Relaxed structures from a DFT study of these cases:
- an O vacancy with added H near the interface of amorphous HfO2 on amorphous SiO2
- an O vacancy near the interface of amorphous HfO2 on amorphous SiO2

They can include metastable forms and reference structures, such as a clean host or a free molecule. Learned potentials proposed many of the starting structures, and made any amorphous part.

A periodic cell (HHf40O149Si35, charge +3), relaxed in r2SCAN:
225
Lattice="11 0 0 0 11 0 0 0 24.3671" pbc="T T T"
O 6.943 3.695 0.048
Hf 7.973 7.377 0.05
Si 7.931 2.398 0.111
Hf 3.209 10.77 0.183
O 0.683 8.681 0.425
O 1.109 3.287 0.545
O 6.993 1.272 0.907
Hf 4.286 7.621 0.861
O 9.256 2.838 0.992
Hf 10.568 4.685 1.078
O 6.2 8.052 1.202
Hf 10.738 10.312 1.192
O 1.528 0.269 1.254
O 8.999 8.736 1.336
O 8.677 5.868 1.405
Hf 7.237 10.097 1.43
O 3.935 0.887 1.812
O 9.037 0.178 1.94
O 3.284 9.243 1.898
Hf 2.199 2.131 1.99
O 0.652 5.919 2.248
O 4.214 3.389 2.446
O 3.454 6.72 2.487
Hf 5.664 1.964 2.56
O 0.216 1.672 2.924
O 7.364 3.054 2.922
O 0.204 9.151 2.905
O 5.786 10.784 2.868
Hf 9.246 1.952 3
Hf 7.867 5.022 3.094
O 9.803 4.193 3.16
Hf 1.668 7.706 3.175
Hf 9.347 8.317 3.343
O 7.554 9.193 3.274
O 1.72 3.605 3.398
Hf 3.694 10.479 3.455
Hf 3.962 5.058 3.609
O 5.943 5.528 3.603
O 2.563 1.055 3.863
O 8.325 6.699 4.249
O 8.173 0.667 4.306
Hf 0.407 5.046 4.253
O 10.941 7.153 4.352
O 5.455 1.666 4.547
O 2.716 8.805 4.528
O 2.203 6.016 4.629
Hf 6.662 10.185 4.761
Hf 1.135 2.076 4.877
O 9.997 2.41 5.135
O 4.658 10.237 5.212
O 9.328 9.137 5.256
O 3.962 3.915 5.359
O 7.558 4.46 5.42
O 6.154 8.262 5.421
O 0.3 0.252 5.523
Hf 6.544 6.294 5.6
O 4.467 6.377 5.573
O 1.282 3.88 5.858
O 10.178 5.328 5.893
Hf 9.248 0.436 5.973
Hf 9.864 7.348 6.136
Hf 4.158 8.417 6.117
Hf 4.555 2.162 6.192
O 2.54 1.596 6.481
Hf 9.03 3.72 6.457
Hf 2.785 5.201 6.555
O 7.344 10.692 6.638
O 8.094 6.842 6.984
Hf 0.869 10.166 7.036
O 0.463 8.151 7.076
O 8.501 1.879 7.162
O 2.754 9.559 7.432
O 6.062 2.816 7.537
O 4.891 0.615 7.576
O 3.388 6.919 7.686
O 9.895 10.433 7.7
O 5.141 8.83 7.904
O 3.503 3.75 7.986
O 1.255 5.683 7.962
O 5.929 5.795 7.997
Hf 6.883 0.904 8.136
Hf 2.054 2.172 8.34
O 9.12 4.451 8.337
O 0.351 3.077 8.456
O 1.04 0.431 8.557
Hf 1.721 7.631 8.674
Hf 7.934 6.122 8.88
Hf 5.33 4.021 8.999
Hf 4.086 10.355 8.973
Hf 0.007 4.789 9.309
O 9.88 6.714 9.253
Hf 4.957 7.372 9.253
O 3.341 1.314 9.614
O 6.14 10.532 9.602
O 8.38 1.196 9.67
O 6.978 7.673 9.697
O 3.264 8.487 9.729
O 0.461 9.103 9.677
Hf 10.25 10.888 9.666
O 7.098 4.594 9.992
O 4.303 5.513 10.299
O 5.668 2.542 10.365
O 1.144 6.593 10.382
Hf 8.058 2.924 10.682
O 9.135 9.407 10.683
O 1.456 4.111 10.837
Hf 10.423 7.774 10.869
O 10.979 1.141 10.973
O 9.845 3.792 10.963
Hf 7.113 9.378 10.979
H 4.691 5.558 11.188
O 5.187 8.306 11.245
O 4.001 10.584 11.281
Hf 4.206 1.58 11.496
O 8.899 6.687 11.696
Hf 0.336 2.757 11.971
Hf 1.867 5.678 12.112
Si 4.214 9.232 12.168
O 7.258 10.863 12.229
O 2.479 2.125 12.409
O 7.829 2.412 12.52
O 0.476 7.114 12.672
O 2.833 8.666 12.815
O 7.207 8.143 12.916
O 5.401 1.527 13.026
Si 6.979 1.167 13.146
O 3.491 5.958 13.188
Si 8.331 6.963 13.163
O 0.872 4.467 13.412
O 5.143 9.613 13.462
O 0.377 1.882 13.769
O 2.19 10.922 13.823
Si 1.926 1.497 13.872
O 7.723 5.699 13.946
O 9.432 7.729 14.086
Si 0.009 7.474 14.225
Si 6.197 8.612 14.169
Si 2.258 9.375 14.197
O 5.462 7.235 14.543
Si 4.369 6.022 14.562
O 0.794 8.818 14.577
O 7.437 0.901 14.659
O 5.032 4.551 14.71
O 9.631 4.179 14.766
Si 0.182 4.622 14.925
O 2.791 2.192 15.007
O 0.352 6.23 15.174
O 7.161 9.338 15.228
Si 8.256 4.883 15.267
O 3.235 9.107 15.429
Si 7.777 10.781 15.756
O 7.179 3.835 15.854
O 3.545 6.281 15.937
Si 5.57 3.8 16.065
O 9.356 10.862 16.127
O 0.801 3.87 16.18
O 5.035 2.285 16.262
Si 3.487 1.857 16.435
O 8.62 5.966 16.412
O 3.224 0.327 16.792
O 0.443 1.31 16.901
Si 3.456 9.753 16.899
O 7.053 0.084 17.153
O 4.944 4.585 17.347
O 4.973 9.562 17.326
Si 10.085 0.557 17.414
Si 1.051 2.767 17.354
Si 4.254 6.058 17.398
O 2.655 2.699 17.537
O 5.526 7.022 17.64
O 2.505 8.995 17.941
Si 8.937 5.793 17.995
Si 6.217 10.14 18.14
O 9.226 1.704 18.192
O 9.02 4.233 18.32
O 10.264 6.612 18.393
O 3.16 6.435 18.523
O 10.333 10.425 18.544
O 7.042 8.848 18.661
O 0.351 3.171 18.75
O 7.754 6.343 18.9
Si 6.518 7.332 18.877
Si 9.755 3 19.018
Si 2.623 7.872 19.103
O 5.833 0.049 19.411
O 1.19 7.682 19.737
Si 10.66 7.246 19.828
Si 9.801 10.158 20.056
O 9.8 8.557 20.248
O 5.826 7.064 20.305
O 3.622 8.436 20.265
O 8.321 10.739 20.352
Si 6.876 0.423 20.584
O 9.471 2.905 20.61
O 7.025 2.02 20.695
O 10.45 6.136 21.005
O 10.817 10.914 21.081
Si 4.606 7.563 21.214
Si 8.147 2.824 21.533
O 3.739 6.321 21.768
O 7.598 4.289 21.923
O 6.204 10.909 21.957
O 5.284 8.451 22.41
Si 0.34 0.347 22.531
O 0.894 1.886 22.542
O 0.976 7.517 22.507
Si 10.612 6.579 22.557
O 5.05 4.24 22.692
O 2.454 4.14 22.772
Si 3.731 5.158 22.901
O 1.65 10.305 22.886
O 8.39 2.039 22.96
Si 6.039 9.745 23.021
Si 6.554 4.628 23.118
O 9.351 7.428 23.057
Si 1.522 8.684 23.438
Si 1.848 2.818 23.472
O 10.746 5.362 23.632
O 6.683 6.156 23.554
O 10.342 0.039 23.738
O 3.098 8.653 23.839
O 7.444 9.384 23.761
O 2.976 1.82 24.105
O 3.815 5.926 24.322
O 5.189 10.301 24.31

A periodic cell (HHf40O149Si35, charge +3), relaxed in r2SCAN:
225
Lattice="11 0 0 0 11 0 0 0 24.3671" pbc="T T T"
O 6.956 3.701 0.034
Si 7.928 2.395 0.113
Hf 7.981 7.381 0.051
Hf 3.229 10.775 0.192
O 1.115 3.287 0.539
O 0.699 8.696 0.453
O 6.99 1.279 0.917
Hf 4.29 7.621 0.861
O 9.254 2.833 0.992
Hf 10.568 4.673 1.084
O 6.204 8.048 1.186
Hf 10.749 10.335 1.223
O 1.545 0.273 1.25
O 9.002 8.737 1.339
O 8.675 5.871 1.407
Hf 7.234 10.103 1.435
O 3.943 0.893 1.822
O 9.022 0.17 1.944
O 3.31 9.258 1.893
Hf 2.203 2.131 1.99
O 0.643 5.917 2.247
O 4.197 3.39 2.453
O 3.441 6.727 2.476
Hf 5.653 1.967 2.601
O 0.19 1.633 2.907
O 7.354 3.061 2.927
O 0.195 9.16 2.922
O 5.785 10.791 2.887
Hf 9.227 1.947 3.002
Hf 7.865 5.027 3.095
O 9.794 4.188 3.159
Hf 1.653 7.702 3.173
Hf 9.334 8.316 3.34
O 7.534 9.173 3.267
O 1.667 3.584 3.384
Hf 3.692 10.477 3.467
Hf 3.969 5.071 3.604
O 5.944 5.534 3.596
O 2.542 1.046 3.856
O 8.149 0.66 4.302
Hf 0.393 5.041 4.253
O 8.328 6.693 4.26
O 10.929 7.153 4.35
O 2.71 8.794 4.52
O 5.416 1.683 4.58
O 2.19 6.01 4.613
Hf 6.654 10.158 4.77
Hf 1.113 2.062 4.864
O 9.976 2.401 5.126
O 4.656 10.211 5.215
O 3.926 3.908 5.321
O 9.29 9.141 5.256
O 7.551 4.449 5.422
O 6.149 8.238 5.436
O 0.27 0.241 5.511
O 4.462 6.349 5.556
Hf 6.534 6.272 5.62
O 1.26 3.87 5.844
O 10.165 5.326 5.9
Hf 9.221 0.431 5.969
Hf 9.841 7.347 6.127
Hf 4.152 8.384 6.118
Hf 4.524 2.198 6.243
O 2.491 1.567 6.483
Hf 9.023 3.713 6.46
Hf 2.769 5.186 6.535
O 7.318 10.697 6.642
O 8.081 6.848 6.986
Hf 0.862 10.183 7.031
O 0.429 8.173 7.07
O 8.475 1.88 7.153
O 2.736 9.547 7.416
O 4.839 0.597 7.581
O 6.009 2.803 7.596
O 3.328 6.935 7.616
O 9.889 10.454 7.707
O 3.481 3.694 7.909
O 1.221 5.667 7.933
O 5.1 8.776 7.929
O 5.924 5.772 7.975
Hf 6.855 0.932 8.127
Hf 2.006 2.187 8.325
O 9.077 4.441 8.348
O 0.29 3.067 8.402
O 1.047 0.418 8.582
Hf 1.69 7.611 8.639
Hf 7.891 6.118 8.87
Hf 4.1 10.267 8.913
Hf 5.236 4.106 9.098
O 9.85 6.711 9.238
Hf 10.974 4.787 9.277
Hf 4.869 7.263 9.355
O 6.138 10.52 9.572
O 8.352 1.219 9.667
O 3.299 1.378 9.656
O 6.933 7.648 9.727
O 3.216 8.451 9.739
O 0.432 9.095 9.685
Hf 10.244 10.875 9.669
O 7.07 4.601 10.005
O 4.175 5.508 10.105
O 1.109 6.561 10.342
O 5.656 2.549 10.458
Hf 8.035 2.946 10.659
O 9.109 9.411 10.704
O 1.454 4.063 10.773
Hf 10.41 7.755 10.859
Hf 7.083 9.357 10.928
O 10.965 1.138 10.98
O 9.829 3.795 10.957
O 5.17 8.317 11.275
O 4.019 10.586 11.302
Hf 4.165 1.56 11.406
O 8.883 6.672 11.687
Hf 0.323 2.776 11.94
Hf 1.943 5.659 12.019
Si 4.221 9.242 12.204
O 7.093 10.927 12.162
O 2.511 2.123 12.412
O 7.842 2.431 12.527
O 0.521 7.093 12.63
O 2.841 8.68 12.835
O 7.219 8.173 12.917
Si 8.331 6.974 13.15
Si 7.062 1.173 13.154
O 5.414 1.62 13.227
O 0.898 4.468 13.345
O 3.424 5.992 13.26
O 5.144 9.636 13.503
O 0.381 1.913 13.761
O 2.152 10.918 13.817
Si 1.915 1.493 13.852
O 7.72 5.732 13.966
O 9.466 7.723 14.044
H 5.092 1.873 14.113
Si 0.041 7.445 14.176
Si 6.208 8.616 14.174
Si 2.247 9.375 14.207
O 5.46 7.251 14.547
O 7.515 0.866 14.648
Si 4.355 6.048 14.579
O 0.796 8.795 14.574
O 9.643 4.19 14.721
O 5.036 4.576 14.723
Si 0.207 4.609 14.859
O 2.844 2.143 14.974
O 0.374 6.208 15.137
O 7.191 9.322 15.236
Si 8.286 4.903 15.26
O 3.221 9.143 15.448
O 7.2 3.853 15.847
Si 7.822 10.747 15.77
O 3.573 6.297 15.981
O 0.816 3.841 16.114
Si 5.595 3.843 16.073
O 5.053 2.305 16.169
O 9.392 10.829 16.153
Si 3.503 1.865 16.433
O 8.665 5.96 16.423
O 3.291 0.345 16.843
O 0.479 1.3 16.897
Si 3.474 9.758 16.922
O 7.052 0.09 17.131
Si 1.06 2.778 17.322
O 4.995 9.534 17.324
Si 10.128 0.544 17.428
O 4.958 4.572 17.373
Si 4.29 6.064 17.43
O 2.671 2.734 17.503
O 5.586 6.996 17.649
Si 8.976 5.785 18.007
O 2.525 9.009 17.969
Si 6.237 10.134 18.132
O 9.257 1.696 18.183
O 9.012 4.221 18.328
O 10.319 6.577 18.406
O 3.209 6.452 18.56
O 7.083 8.853 18.639
O 10.384 10.427 18.564
O 0.362 3.192 18.715
O 7.811 6.362 18.92
Si 6.566 7.338 18.888
Si 9.771 2.995 19.016
Si 2.653 7.885 19.132
O 5.854 0.044 19.398
Si 10.691 7.232 19.84
O 1.219 7.679 19.758
Si 9.826 10.147 20.067
O 9.821 8.544 20.237
O 5.861 7.093 20.31
O 3.651 8.457 20.287
O 8.34 10.725 20.337
Si 6.898 0.413 20.577
O 9.498 2.887 20.607
O 7.054 2.009 20.68
O 10.476 6.131 21.02
O 10.824 10.903 21.104
Si 4.634 7.571 21.227
Si 8.169 2.812 21.531
O 3.765 6.321 21.759
O 7.619 4.28 21.905
O 6.219 10.899 21.944
O 5.305 8.45 22.43
O 0.908 1.887 22.541
O 0.986 7.522 22.53
Si 0.351 0.348 22.551
Si 10.622 6.583 22.573
O 5.07 4.241 22.672
O 2.472 4.141 22.767
Si 3.752 5.157 22.894
O 1.66 10.307 22.898
O 8.393 2.03 22.96
Si 6.058 9.751 23.027
Si 6.575 4.629 23.101
O 9.362 7.439 23.056
Si 1.863 2.82 23.472
O 6.711 6.158 23.527
Si 1.529 8.692 23.46
O 10.745 5.362 23.641
O 10.354 0.048 23.759
O 3.111 8.656 23.841
O 7.462 9.395 23.764
O 2.991 1.825 24.105
O 3.838 5.923 24.313
O 5.21 10.318 24.309

A periodic cell (HHf40O149Si35, charge +3), relaxed in r2SCAN:
225
Lattice="11 0 0 0 11 0 0 0 24.3671" pbc="T T T"
O 3.873 5.863 0.004
Si 7.955 2.37 0.161
O 7.042 3.748 0.157
Hf 3.215 10.721 0.282
O 0.692 8.629 0.427
O 1.135 3.274 0.556
O 6.999 1.261 0.945
Hf 4.29 7.571 0.924
O 9.283 2.811 1.027
Hf 10.614 4.691 1.047
O 8.743 5.833 1.159
O 6.205 8.05 1.197
Hf 10.732 10.238 1.21
O 1.497 0.232 1.341
O 8.986 8.695 1.36
Hf 7.242 10.084 1.48
O 3.918 0.829 1.903
O 9.063 0.157 1.974
Hf 2.207 2.122 2.039
O 3.322 9.224 1.958
O 0.571 5.959 2.285
O 4.167 3.288 2.427
O 3.382 6.682 2.512
Hf 5.642 1.906 2.676
Hf 7.771 4.96 2.692
O 0.163 9.084 2.944
O 5.792 10.769 2.942
O 0.228 1.767 2.994
Hf 9.236 1.939 3.043
O 7.357 2.988 2.965
O 9.709 4.23 3.105
Hf 1.647 7.671 3.266
O 7.551 9.163 3.298
O 1.776 3.696 3.367
O 5.859 5.381 3.415
Hf 9.317 8.235 3.397
Hf 3.666 10.458 3.548
Hf 3.808 4.945 3.574
O 8.17 6.529 3.943
O 2.55 1.068 3.964
O 8.162 0.615 4.339
Hf 0.277 5.052 4.27
O 10.856 7.128 4.477
O 2.112 6.023 4.638
O 2.702 8.792 4.589
O 5.383 1.68 4.658
Hf 6.67 10.123 4.826
Hf 1.086 2.094 4.918
O 9.892 2.439 5.146
O 3.835 3.865 5.344
Hf 6.525 6.227 5.294
O 9.176 8.972 5.332
O 4.664 10.191 5.265
O 0.218 0.287 5.517
O 4.461 6.318 5.512
O 6.137 8.228 5.451
O 7.24 4.375 5.645
O 1.181 3.91 5.806
O 9.999 5.309 5.883
Hf 9.185 0.485 6.041
Hf 4.193 8.356 6.179
Hf 4.45 2.181 6.314
Hf 9.84 7.329 6.328
Hf 8.85 3.73 6.459
Hf 2.719 5.202 6.525
O 2.405 1.573 6.643
O 7.323 10.676 6.705
O 7.947 6.757 6.91
O 0.446 8.332 7.058
Hf 0.928 10.328 7.068
O 8.369 1.901 7.184
O 2.74 9.545 7.475
O 4.826 0.536 7.577
O 3.306 6.916 7.625
O 5.878 2.8 7.731
O 9.935 10.523 7.732
O 1.084 5.754 7.763
O 3.383 3.76 7.979
O 5.066 8.754 8.027
Hf 6.794 0.914 8.182
O 0.2 3.056 8.251
O 5.715 5.787 8.265
O 8.955 4.428 8.361
Hf 1.967 2.246 8.526
Hf 1.662 7.66 8.571
O 1.077 0.428 8.718
Hf 7.764 6.129 8.844
O 9.784 6.788 9.025
Hf 4.032 10.328 9.007
Hf 10.861 4.76 9.121
Hf 5.136 4.067 9.205
Hf 4.825 7.303 9.429
O 6.075 10.553 9.644
O 8.333 1.193 9.683
O 3.405 1.378 9.674
O 6.892 7.675 9.748
O 0.43 9.067 9.706
Hf 10.226 10.862 9.713
O 3.143 8.438 9.79
O 7.007 4.618 10.053
O 1.021 6.413 10.178
O 3.874 5.497 10.409
O 5.687 2.576 10.517
O 1.483 3.882 10.527
Hf 8.012 2.957 10.656
O 9.109 9.357 10.667
Hf 10.389 7.696 10.775
O 9.847 3.825 10.883
O 10.938 1.129 11.021
Hf 7.099 9.384 10.957
O 5.155 8.342 11.333
O 3.969 10.603 11.374
O 8.841 6.586 11.534
Hf 4.245 1.588 11.574
Hf 2.135 5.517 11.601
Hf 0.298 2.795 11.919
O 7.284 10.863 12.219
Si 4.294 9.316 12.286
O 2.507 2.184 12.43
O 0.691 7.113 12.432
O 7.887 2.419 12.502
O 7.252 8.134 12.885
Si 8.358 6.917 13.021
O 2.955 8.681 12.978
Si 7.05 1.172 13.143
O 5.464 1.519 13.1
O 1.047 4.477 13.154
H 3.212 7.228 13.207
O 3.431 6.241 13.306
O 5.253 9.664 13.557
O 1.99 10.931 13.65
Si 1.899 1.523 13.846
O 0.379 2.016 13.776
O 9.573 7.658 13.799
O 7.737 5.72 13.886
Si 0.154 7.395 13.967
Si 6.336 8.641 14.192
Si 2.199 9.474 14.241
O 9.711 4.199 14.482
O 0.816 8.74 14.528
O 7.59 0.898 14.63
O 5.542 7.299 14.618
Si 0.293 4.581 14.661
O 4.989 4.613 14.675
Si 4.426 6.121 14.656
O 0.462 6.174 14.949
O 2.835 1.982 15.038
Si 8.358 4.848 15.125
O 7.363 9.331 15.213
O 3.16 9.422 15.495
O 7.224 3.836 15.694
Si 7.948 10.794 15.732
O 0.813 3.856 15.987
Si 5.629 3.852 16.003
O 3.587 6.376 16.007
O 9.52 10.886 16.117
O 5.06 2.362 16.251
O 8.787 5.845 16.323
Si 3.526 1.907 16.503
O 0.543 1.363 16.923
Si 3.543 9.881 16.995
O 7.226 0.12 17.125
O 3.318 0.46 17.15
O 5.113 9.681 17.173
Si 1.071 2.881 17.266
O 5.107 4.694 17.298
Si 10.197 0.587 17.43
O 2.68 2.904 17.455
Si 4.297 6.098 17.46
O 5.459 7.168 17.746
Si 8.975 5.765 17.934
O 2.706 8.977 18.008
Si 6.318 10.218 18.083
O 9.313 1.724 18.193
O 8.929 4.234 18.391
O 10.307 6.558 18.369
O 0.345 3.333 18.639
O 3.176 6.365 18.59
O 10.433 10.458 18.563
O 7.766 6.414 18.726
O 7.091 8.922 18.663
Si 6.563 7.416 18.894
Si 9.784 3.04 19.018
Si 2.696 7.835 19.154
O 5.912 0.133 19.343
O 1.214 7.721 19.687
Si 10.697 7.237 19.786
Si 9.858 10.152 20.054
O 9.814 8.542 20.185
O 3.673 8.353 20.348
O 8.385 10.76 20.344
O 5.971 7.119 20.363
Si 6.931 0.437 20.563
O 9.541 2.898 20.624
O 7.089 2.031 20.718
O 10.518 6.134 20.974
O 10.873 10.853 21.117
Si 4.708 7.521 21.276
Si 8.218 2.817 21.562
O 3.894 6.235 21.809
O 6.22 10.877 21.898
O 7.683 4.282 21.983
Si 10.689 6.571 22.526
O 1.049 7.516 22.478
O 5.325 8.443 22.474
Si 0.386 0.307 22.567
O 0.943 1.847 22.568
O 2.544 4.073 22.799
O 5.141 4.153 22.782
O 1.699 10.277 22.94
O 8.399 2.03 23
Si 3.823 5.085 22.954
O 9.421 7.432 23.005
Si 6.048 9.781 23.032
Si 6.632 4.621 23.172
Si 1.894 2.774 23.508
O 6.707 6.168 23.542
Si 1.565 8.652 23.463
O 10.851 5.36 23.597
O 10.371 0.004 23.759
O 7.462 9.441 23.774
O 3.13 8.602 23.904
O 2.984 1.77 24.188
Hf 8.012 7.439 24.325
O 5.192 10.36 24.298

A periodic cell (HHf40O149Si35, charge +3), relaxed in r2SCAN:
225
Lattice="11 0 0 0 11 0 0 0 24.3671" pbc="T T T"
Si 7.945 2.333 0.219
O 7.048 3.74 0.262
Hf 3.231 10.696 0.294
O 0.701 8.611 0.449
O 1.161 3.244 0.557
Hf 4.316 7.565 0.901
O 6.983 1.228 0.985
Hf 10.643 4.658 1.046
O 9.281 2.774 1.067
O 8.799 5.779 1.109
O 6.229 8.046 1.236
Hf 10.74 10.216 1.248
O 1.516 0.199 1.363
O 8.994 8.653 1.404
Hf 7.237 10.038 1.517
O 3.944 0.794 1.922
O 9.054 0.122 2.008
O 3.36 9.208 1.959
Hf 2.22 2.088 2.053
O 0.54 5.966 2.297
O 4.159 3.251 2.432
O 3.391 6.649 2.467
Hf 7.775 4.878 2.59
Hf 5.64 1.875 2.722
O 0.226 1.704 3.012
O 7.372 2.927 3.02
O 0.164 9.045 2.971
O 5.828 10.749 3.007
Hf 9.244 1.881 3.09
O 9.708 4.182 3.105
Hf 1.663 7.642 3.239
O 1.74 3.666 3.348
O 7.581 9.14 3.345
O 5.88 5.308 3.37
Hf 9.332 8.195 3.465
Hf 3.816 4.929 3.551
Hf 3.712 10.427 3.573
O 8.172 6.452 3.854
O 2.577 1.041 3.996
Hf 0.232 5.044 4.264
O 8.223 0.556 4.432
O 2.775 8.732 4.537
O 2.111 5.998 4.583
O 10.885 7.115 4.559
O 5.353 1.672 4.704
Hf 1.082 2.08 4.923
Hf 6.731 10.058 4.908
O 9.887 2.389 5.206
Hf 6.568 6.166 5.227
O 3.759 3.828 5.307
O 4.713 10.139 5.304
O 4.48 6.239 5.442
O 6.175 8.15 5.447
O 9.155 8.903 5.419
O 0.259 0.229 5.512
O 7.181 4.324 5.728
O 1.119 3.92 5.781
O 9.922 5.266 5.863
Hf 9.252 0.443 6.127
Hf 4.208 8.248 6.118
Hf 4.359 2.18 6.319
Hf 9.94 7.3 6.435
Hf 8.823 3.697 6.473
Hf 2.647 5.188 6.465
O 2.302 1.544 6.674
O 7.412 10.6 6.806
O 7.972 6.693 6.919
O 0.363 8.612 7.124
Hf 1.237 10.639 7.135
O 8.316 1.876 7.213
O 2.78 9.395 7.324
O 0.878 5.944 7.581
O 3.241 6.848 7.587
O 4.762 0.577 7.66
O 5.784 2.8 7.745
O 10.395 0.035 7.933
O 3.281 3.769 7.886
O 5.05 8.656 7.972
Hf 6.754 0.91 8.225
O 5.653 5.744 8.24
O 0.364 3.122 8.264
O 8.929 4.312 8.462
Hf 1.61 7.747 8.474
Hf 7.68 6.042 8.796
O 2.196 0.357 8.913
Hf 2.055 2.386 8.889
Hf 4.013 10.182 8.917
O 9.7 6.768 9.017
Hf 10.912 4.831 9.113
Hf 5.018 4.04 9.195
Hf 4.762 7.234 9.431
O 6.149 10.384 9.527
O 8.515 1.102 9.659
O 3.098 8.432 9.736
O 6.857 7.548 9.789
O 0.403 9.141 9.765
Hf 10.217 10.891 9.873
O 3.752 2.654 10.12
O 6.855 4.429 10.064
O 1.01 6.477 10.102
O 6.165 1.875 10.34
O 3.848 5.572 10.348
Hf 8.202 2.974 10.445
O 1.473 3.973 10.533
O 0.305 1.329 10.65
Hf 10.359 7.682 10.747
O 9.075 9.358 10.735
H 6.557 1.063 10.757
O 9.921 3.941 10.86
Hf 7.06 9.298 10.932
O 5.085 8.408 11.25
O 3.964 10.73 11.245
O 8.816 6.632 11.591
Hf 4.291 1.644 11.729
Hf 2.148 5.66 11.705
Hf 0.31 2.873 11.918
O 7.128 10.991 12.033
Si 4.19 9.378 12.18
O 8.188 2.373 12.313
O 0.598 7.104 12.416
O 2.481 2.12 12.457
O 2.847 8.799 12.832
O 7.195 8.196 12.883
Si 7.193 1.287 13.028
O 5.674 1.9 13.073
Si 8.314 6.982 13.068
O 0.989 4.459 13.175
O 3.359 6.087 13.203
O 5.171 9.762 13.439
O 0.284 1.91 13.673
Si 1.829 1.536 13.879
O 7.684 5.794 13.938
O 9.521 7.726 13.851
O 2.078 10.969 13.868
Si 0.103 7.432 13.964
Si 6.19 8.694 14.139
Si 2.225 9.425 14.217
O 9.652 4.224 14.447
O 7.722 0.885 14.481
Si 4.295 6.128 14.52
O 5.387 7.357 14.491
O 0.79 8.775 14.479
O 4.994 4.665 14.645
Si 0.226 4.619 14.677
O 0.411 6.207 14.941
O 2.698 2.227 15.012
Si 8.306 4.858 15.13
O 7.197 9.394 15.181
O 3.177 9.228 15.478
O 7.183 3.825 15.678
Si 7.865 10.826 15.682
O 3.524 6.362 15.932
O 0.699 3.877 16.01
Si 5.575 3.895 15.967
O 4.961 2.412 16.218
O 9.405 10.835 16.186
Si 3.422 1.972 16.445
O 8.783 5.793 16.353
O 3.173 0.454 16.882
O 0.418 1.382 16.907
Si 3.459 9.879 16.936
O 7.049 0.271 16.99
O 5.011 9.756 17.231
Si 0.97 2.885 17.277
O 5.072 4.734 17.274
Si 4.283 6.159 17.365
Si 10.106 0.583 17.461
O 2.577 2.873 17.491
O 5.473 7.223 17.597
Si 8.929 5.749 17.965
O 2.623 9.07 18.033
Si 6.27 10.321 18.025
O 9.213 1.713 18.232
O 10.287 6.502 18.393
O 8.812 4.239 18.492
O 3.207 6.463 18.534
O 7.107 9.017 18.5
O 0.243 3.333 18.649
O 10.405 10.477 18.6
O 7.743 6.5 18.692
Si 6.545 7.521 18.767
Si 9.693 3.03 19.057
Si 2.665 7.887 19.142
O 5.927 0.183 19.337
O 1.188 7.702 19.67
Si 10.679 7.211 19.791
Si 9.838 10.131 20.084
O 5.932 7.285 20.24
O 9.793 8.519 20.187
O 3.593 8.376 20.391
O 8.366 10.741 20.383
Si 6.917 0.428 20.588
O 9.505 2.87 20.671
O 7.058 2.019 20.791
O 10.525 6.113 20.988
Si 4.696 7.538 21.235
O 10.851 10.818 21.159
Si 8.195 2.8 21.624
O 3.976 6.179 21.739
O 6.188 10.824 21.894
O 7.693 4.269 22.077
Si 10.715 6.544 22.536
O 1.066 7.5 22.489
O 5.327 8.39 22.487
Si 0.384 0.288 22.595
O 0.953 1.823 22.579
O 2.57 4.042 22.782
O 5.158 4.121 22.851
Si 3.841 5.071 22.925
O 9.445 7.401 23.02
Si 6.055 9.733 23.041
O 1.696 10.261 22.958
O 8.369 2.002 23.056
Si 6.635 4.608 23.259
Si 1.92 2.749 23.508
Si 1.568 8.64 23.476
O 10.899 5.331 23.6
O 6.697 6.152 23.636
O 7.475 9.412 23.782
O 10.38 10.997 23.803
O 3.135 8.599 23.908
O 3.004 1.741 24.196
O 3.849 5.886 24.319
Hf 8.052 7.426 24.348
O 5.207 10.308 24.316
